Relaxed structures from a DFT study of interstitial F in amorphous In-Ga oxide (In:Ga = 1:2)

They can include metastable forms and reference structures, such as a clean host or a free molecule. Learned potentials proposed many of the starting structures, and made any amorphous part.

A periodic cell (FGa48In24O108, charge -1), relaxed in r2SCAN:
181
Lattice="13.0356 0 0 0 13.0356 0 0 0 13.0356" pbc="T T T"
Ga 10.916 0.324 0.027
O 1.157 6.441 0.126
O 3.932 2.743 0.154
O 11.43 2.025 0.342
O 6.457 4.646 0.299
O 4.28 10.961 0.286
O 6.198 8.825 0.43
O 8.826 8.31 0.647
Ga 10.014 9.802 0.749
O 3.889 5.638 0.751
In 2.834 1.095 1.025
Ga 12.877 3.035 0.955
Ga 4.812 4.078 1.047
O 3.344 8.521 0.978
In 2.359 10.438 1.259
In 5.725 12.179 1.261
O 7.171 2.333 1.391
Ga 7.934 4.113 1.376
In 10.373 6.805 1.407
O 0.499 9.363 1.41
O 10.97 12.538 1.677
O 1.543 12.489 1.778
Ga 0.976 5.885 1.864
O 8.896 10.731 1.866
O 1.048 4.034 1.963
O 8.874 5.542 2.069
O 10.921 8.766 2.062
In 7.41 9.215 2.121
In 4.165 7.09 2.231
O 4.374 0.307 2.291
F 10.977 3.781 2.299
O 12.295 6.343 2.321
O 7.547 12.981 2.449
Ga 9.321 12.388 2.591
O 4.792 3.723 2.842
O 6.089 10.775 2.796
In 12.787 12.82 2.826
O 12.631 1.867 2.855
Ga 12.493 9.148 2.935
O 5.932 6.172 3.028
O 2.323 6.383 3.044
O 2.357 1.791 3.073
Ga 7.622 1.803 3.136
O 2.956 10.644 3.277
O 7.566 3.795 3.396
O 9.484 1.515 3.477
Ga 1.051 3.047 3.547
O 4.964 8.425 3.61
In 2.823 12.678 3.623
O 12.553 10.891 3.662
Ga 11.087 2.701 3.815
Ga 4.597 10.142 3.791
O 7.819 8.341 3.948
Ga 8.842 5.202 3.952
Ga 5.953 4.63 4.102
O 10.05 6.687 4.155
In 3.995 2.432 4.288
In 12.073 6.09 4.404
O 12.903 8.103 4.412
In 6.816 12.097 4.404
O 9.289 12.137 4.435
O 12.666 3.909 4.483
Ga 6.253 7.373 4.489
O 6.604 1.127 4.587
Ga 2.709 5.645 4.705
O 2.322 3.809 4.842
O 10.011 3.997 4.784
O 0.995 12.798 4.805
Ga 9.371 8.19 4.952
O 7.352 5.829 5.177
O 3.567 0.634 5.322
O 4.346 6.151 5.26
Ga 0.357 11.119 5.291
O 5.074 11.078 5.285
Ga 9.47 0.755 5.369
O 11.218 1.377 5.392
O 10.476 9.587 5.396
O 5.382 3.463 5.47
O 1.196 6.145 5.66
O 7.573 10.604 5.672
O 1.557 9.851 5.802
Ga 1.016 8.016 5.959
Ga 9.344 10.96 6.041
O 5.966 8.149 6.239
Ga 1.97 0.713 6.342
O 8.556 2.131 6.288
In 0.504 4.219 6.387
O 11.707 5.614 6.419
O 0.697 2.017 6.544
Ga 9.712 3.519 6.545
In 6.491 2.099 6.563
Ga 6.053 10.005 6.61
O 9.078 7.553 6.759
O 2.877 8.058 6.753
O 12.327 11.232 6.781
Ga 4.487 7.129 6.947
O 9.352 12.62 6.905
Ga 12.04 1.503 7.039
Ga 7.441 6.138 7.096
Ga 10.312 6.24 7.349
O 12.667 8.217 7.341
Ga 11.467 9.647 7.252
Ga 2.731 9.894 7.279
O 2.107 12.081 7.301
O 6.215 0.198 7.42
O 8.891 4.946 7.365
O 5.665 5.726 7.548
O 11.18 3.082 7.616
O 3.208 1.491 7.67
O 4.48 10.515 7.718
O 9.741 10.063 7.799
In 4.209 12.684 7.761
O 7.083 10.118 8.249
O 0.741 4.279 8.387
Ga 8.478 8.82 8.425
O 6.388 3.152 8.484
In 8.008 12.635 8.479
O 12.142 0.477 8.556
In 0.372 11.695 8.603
O 3.322 4.363 8.658
O 7.571 7.17 8.729
Ga 5.154 4.505 8.85
O 4.657 7.904 8.816
Ga 2.878 2.572 9.04
O 1.93 9.661 8.961
O 10.779 6.081 9.109
O 8.766 1.523 9.17
In 11.894 4.253 9.323
O 12.099 10.086 9.261
In 0.251 8.257 9.4
O 1.973 7.067 9.458
Ga 1.782 5.246 9.647
In 5.568 10.557 9.72
Ga 7.735 2.9 9.771
Ga 6.077 7.289 9.87
Ga 3.217 8.394 9.909
O 4.276 12.35 9.859
In 10.618 0.907 9.952
O 9.414 8.564 10.053
O 9.518 12.087 10.107
O 6.862 12.219 10.205
O 1.441 12.359 10.194
O 1.553 2.5 10.352
O 4.165 2.466 10.418
O 5.612 5.51 10.38
O 8.296 4.522 10.484
O 0.034 5.55 10.463
O 10.974 2.915 10.63
In 9.451 6.507 10.63
In 10.447 10.275 10.575
O 6.359 8.909 10.783
O 3.848 9.988 10.897
In 5.181 0.765 11.124
Ga 2.825 11.583 11.21
O 6.844 2.22 11.278
O 2.621 4.852 11.316
In 0.785 0.842 11.376
O 11.875 0.054 11.508
O 12.911 8.136 11.465
Ga 6.938 5.094 11.628
O 7.649 6.83 11.636
O 3.834 7.605 11.555
Ga 8.109 12.098 11.587
Ga 2.845 3.066 11.709
O 3.166 0.218 12.121
Ga 12.615 6.208 12.097
O 8.576 10.378 12.092
Ga 7.595 8.663 12.203
O 10.75 6.52 12.346
O 1.524 10.639 12.328
Ga 10.691 3.444 12.4
Ga 2.879 6.317 12.42
O 9.144 0.441 12.465
O 11.315 10.249 12.528
Ga 0.05 9.55 12.639
O 6.599 13.032 12.638
Ga 4.492 9.149 12.658
Ga 7.789 1.734 12.803
O 12.184 4.422 12.89
O 1.23 2.099 13.007
O 8.955 3.394 12.953

A periodic cell (FGa48In24O108, charge -1), relaxed in HSE06:
181
Lattice="13.0356 0 0 0 13.0356 0 0 0 13.0356" pbc="T T T"
Ga 10.932 0.342 0.041
O 1.151 6.43 0.128
O 3.923 2.754 0.156
O 6.463 4.624 0.29
O 4.262 10.971 0.279
O 11.455 2.039 0.359
O 6.208 8.863 0.416
O 8.826 8.317 0.654
Ga 10.027 9.794 0.734
O 3.898 5.65 0.752
Ga 12.914 3.067 0.873
In 2.836 1.104 1.02
Ga 4.811 4.085 1.044
O 3.361 8.548 1.017
In 2.355 10.453 1.269
In 5.714 12.167 1.255
O 7.196 2.313 1.394
Ga 7.943 4.099 1.372
In 10.367 6.806 1.403
O 0.503 9.378 1.409
O 10.978 12.557 1.687
O 1.537 12.508 1.777
Ga 0.949 5.883 1.865
O 8.924 10.73 1.857
O 1.011 4.031 1.96
O 10.939 8.76 2.041
O 8.872 5.542 2.058
In 7.435 9.23 2.103
In 4.136 7.089 2.249
O 4.366 0.302 2.259
F 10.917 3.764 2.323
O 12.275 6.334 2.328
O 7.55 12.957 2.449
Ga 9.331 12.383 2.601
O 4.798 3.717 2.833
O 6.089 10.757 2.776
In 12.794 12.819 2.835
O 12.608 1.844 2.926
Ga 12.495 9.159 2.932
O 2.346 1.815 3.045
O 5.901 6.175 3.035
O 2.304 6.366 3.037
Ga 7.627 1.781 3.137
O 2.972 10.688 3.269
O 7.569 3.791 3.378
O 9.474 1.497 3.496
Ga 1.002 3.037 3.54
O 4.914 8.412 3.642
In 2.829 12.713 3.611
O 12.572 10.895 3.667
Ga 11.065 2.691 3.828
Ga 4.596 10.14 3.78
Ga 8.846 5.194 3.941
O 7.81 8.342 3.926
Ga 5.964 4.62 4.084
O 10.038 6.687 4.154
In 3.936 2.494 4.291
In 12.059 6.108 4.405
O 12.908 8.108 4.404
In 6.833 12.066 4.388
O 9.293 12.129 4.443
O 12.646 3.934 4.488
Ga 6.249 7.38 4.471
O 6.681 1.083 4.617
Ga 2.675 5.649 4.708
O 2.283 3.817 4.825
O 9.986 3.985 4.799
O 1.013 12.798 4.804
Ga 9.355 8.185 4.951
O 7.346 5.831 5.16
O 3.55 0.687 5.293
O 4.309 6.124 5.271
Ga 0.381 11.126 5.293
O 5.095 11.07 5.267
Ga 9.438 0.752 5.381
O 11.178 1.395 5.43
O 5.397 3.439 5.439
O 10.46 9.579 5.4
O 1.174 6.153 5.663
O 7.574 10.583 5.662
O 1.567 9.854 5.816
Ga 1.008 8.022 5.962
Ga 9.331 10.952 6.049
O 5.952 8.14 6.222
Ga 1.976 0.727 6.34
O 8.543 2.122 6.331
In 0.461 4.237 6.388
O 11.695 5.646 6.414
O 0.694 2.024 6.544
In 6.478 2.088 6.558
Ga 9.701 3.506 6.554
Ga 6.051 9.994 6.598
O 9.075 7.546 6.754
O 2.868 8.049 6.754
O 12.339 11.232 6.775
Ga 4.477 7.12 6.923
O 9.304 12.607 6.909
Ga 12.039 1.523 7.045
Ga 7.437 6.134 7.077
Ga 11.47 9.656 7.24
O 8.877 4.943 7.35
Ga 2.745 9.873 7.286
O 2.1 12.108 7.31
Ga 10.292 6.223 7.356
O 12.68 8.242 7.351
O 6.19 0.23 7.475
O 5.664 5.734 7.545
O 11.187 3.106 7.617
O 3.218 1.485 7.678
O 4.478 10.53 7.71
O 9.749 10.056 7.794
In 4.196 12.683 7.814
O 7.064 10.065 8.231
O 0.732 4.299 8.377
Ga 8.483 8.809 8.412
O 6.388 3.161 8.489
In 8.007 12.696 8.496
O 12.132 0.485 8.553
In 0.364 11.725 8.59
O 3.334 4.358 8.68
O 7.58 7.158 8.712
Ga 5.165 4.519 8.85
O 4.644 7.896 8.806
Ga 2.902 2.571 9.044
O 1.964 9.652 8.971
O 10.752 6.041 9.113
O 8.785 1.534 9.205
In 11.898 4.249 9.332
O 12.114 10.112 9.26
In 0.284 8.306 9.394
O 1.964 7.069 9.476
Ga 1.774 5.249 9.645
In 5.591 10.54 9.715
Ga 7.725 2.903 9.784
Ga 6.083 7.295 9.82
Ga 3.227 8.382 9.921
O 4.305 12.338 9.89
In 10.637 0.906 9.971
O 9.44 8.557 10.027
O 9.547 12.095 10.123
O 6.897 12.176 10.193
O 1.446 12.324 10.194
O 1.566 2.48 10.335
O 4.166 2.443 10.434
O 5.627 5.535 10.374
O 8.287 4.516 10.503
O 0.033 5.528 10.471
O 10.986 2.909 10.634
In 9.472 6.518 10.641
In 10.452 10.27 10.559
O 6.378 8.884 10.759
O 3.88 9.982 10.897
In 5.183 0.756 11.143
Ga 2.839 11.563 11.223
O 6.853 2.172 11.275
O 2.615 4.844 11.314
In 0.83 0.821 11.363
O 12.934 8.147 11.45
O 11.905 0.093 11.53
Ga 6.943 5.126 11.633
O 3.799 7.619 11.584
Ga 8.13 12.086 11.586
Ga 2.844 3.059 11.704
O 7.695 6.831 11.661
O 3.141 0.219 12.119
Ga 12.618 6.231 12.081
O 8.59 10.363 12.078
Ga 7.595 8.664 12.197
O 1.54 10.629 12.336
Ga 10.688 3.43 12.399
Ga 2.873 6.3 12.422
O 10.766 6.557 12.351
O 9.156 0.429 12.481
O 11.322 10.236 12.508
Ga 0.059 9.551 12.636
O 6.599 13 12.632
Ga 4.483 9.156 12.677
Ga 7.797 1.718 12.803
O 12.16 4.44 12.872
O 1.254 2.115 12.97
O 8.959 3.373 12.951
